Relaxed surfaces of Ba3O7B19 (C2)

Miller indices refer to the conventional cell with roughly a = 63.1 Å, b = 4.2 Å, c = 4.3 Å, beta = 90.4°. A slab's termination, or an adsorbate's site, needn't be the most stable one. Unless it was free, the lattice is the bulk crystal's, which may come from another functional.

A (100) slab (38 B, 6 Ba and 14 O atoms), relaxed in r2SCAN:
58
Lattice="4.2486 0 0 0 4.3309 0 0 0 46.0497" pbc="T T F"
O 2.654 1.956 8.002
O 0.165 3.528 8.085
B 3.939 2.29 8.211
O 0.507 1.334 8.877
B 2.031 1.486 9.173
B 4.146 4.323 9.22
O 2.636 0.159 9.518
O 2.202 2.268 10.377
O 0.494 3.935 10.46
B 1.912 3.661 10.57
O 2.363 4.071 11.9
Ba 4.217 1.728 12.196
B 2.162 3.926 13.307
B 2.145 0.858 14.518
B 2.148 2.635 14.497
B 0.879 3.919 14.494
B 3.402 3.916 14.526
B 2.131 3.906 15.749
Ba 0.011 1.744 16.631
B 2.123 3.902 17.504
B 2.126 0.84 18.758
B 2.126 2.637 18.759
B 0.873 3.905 18.76
B 3.378 3.904 18.758
B 2.125 3.905 20.014
Ba 0.002 1.74 20.892
B 2.126 3.906 21.769
B 2.126 0.843 23.025
B 2.126 2.64 23.025
B 0.874 3.907 23.025
B 3.379 3.907 23.025
B 2.126 3.907 24.281
Ba 0.002 1.743 25.157
B 2.125 3.909 26.036
B 2.126 0.845 27.29
B 2.126 2.642 27.292
B 0.873 3.909 27.29
B 3.378 3.909 27.292
B 2.123 3.912 28.546
Ba 0.011 1.738 29.419
B 2.131 3.908 30.301
B 2.145 2.624 31.532
B 3.402 3.898 31.523
B 2.148 0.848 31.553
B 0.879 3.894 31.556
B 2.162 3.888 32.743
Ba 4.217 1.754 33.853
O 2.363 3.742 34.149
B 1.912 4.153 35.48
O 0.494 3.879 35.589
O 2.202 1.215 35.673
O 2.636 3.323 36.532
B 4.146 3.49 36.83
B 2.031 1.996 36.876
O 0.507 2.148 37.172
B 3.939 1.193 37.839
O 2.654 1.527 38.048
O 0.165 4.285 37.965
